Relaxed point defects in NiZnAs (P-42m)

Each is one defect in a periodic cell, named by the atoms that it adds and removes. Nearby atoms may have rearranged, and its site needn't be the most stable one. Unless it was free, the lattice is the bulk crystal's, which may come from another functional.

One interstitial H atom (As16HNi16Zn16), relaxed in r2SCAN with the lattice free:
49
Lattice="-5.5361 -5.6091 -5.6884 -5.5321 -5.597 5.6726 -5.5441 5.6052 -5.6765" pbc="T T T"
Ni -13.816 -2.779 -8.546
Zn -9.826 -1.245 -7.388
As -9.606 -4.116 -7.063
As -7.002 -1.495 -7.056
As -9.588 1.49 -7.047
H -7.055 2.83 -6.009
Ni -8.289 -5.567 -5.695
Ni -11.051 -2.804 -5.704
Ni -8.285 -0.001 -5.691
Ni -5.581 2.815 -5.641
As -12.533 -4.119 -4.367
As -6.99 -4.097 -4.322
As -9.609 -1.469 -4.329
As -6.99 1.421 -4.262
Zn -12.345 -1.312 -4.096
Zn -12.302 -6.883 -4.014
Zn -4.3 -4.352 -3.981
Zn -9.821 -4.341 -3.989
Zn -6.773 -1.279 -3.978
Zn -9.818 1.271 -3.964
Zn -4.281 1.256 -3.981
Zn -6.738 -6.764 -3.919
Ni -13.815 -2.817 -2.865
Ni -8.313 -2.795 -2.84
Zn -12.264 -4.505 -1.861
Zn -9.808 -6.851 -1.724
Zn -6.765 -4.328 -1.714
Zn -9.825 -1.254 -1.71
Zn -4.282 -1.27 -1.718
Zn -6.78 1.275 -1.687
As -9.59 -9.708 -1.382
As -6.983 -7.067 -1.369
As -9.631 -4.108 -1.374
As -6.991 -1.475 -1.368
As -1.475 -1.363 -1.444
Ni -11.04 -8.379 -0.009
Ni -11.066 -5.597 -0.006
Ni -8.301 -5.579 -0.017
Ni -5.508 -5.564 0
Ni -5.522 -2.798 -0.009
Ni -8.307 0.011 -0.019
Ni -5.514 -0.002 -0.016
As -9.596 -7.067 1.361
As -6.984 -4.114 1.361
As -4.049 -1.464 1.351
As -9.614 -1.446 1.357
Ni -8.32 -2.778 2.81
Zn -6.757 -4.229 3.98
Ni -5.542 -5.584 5.629
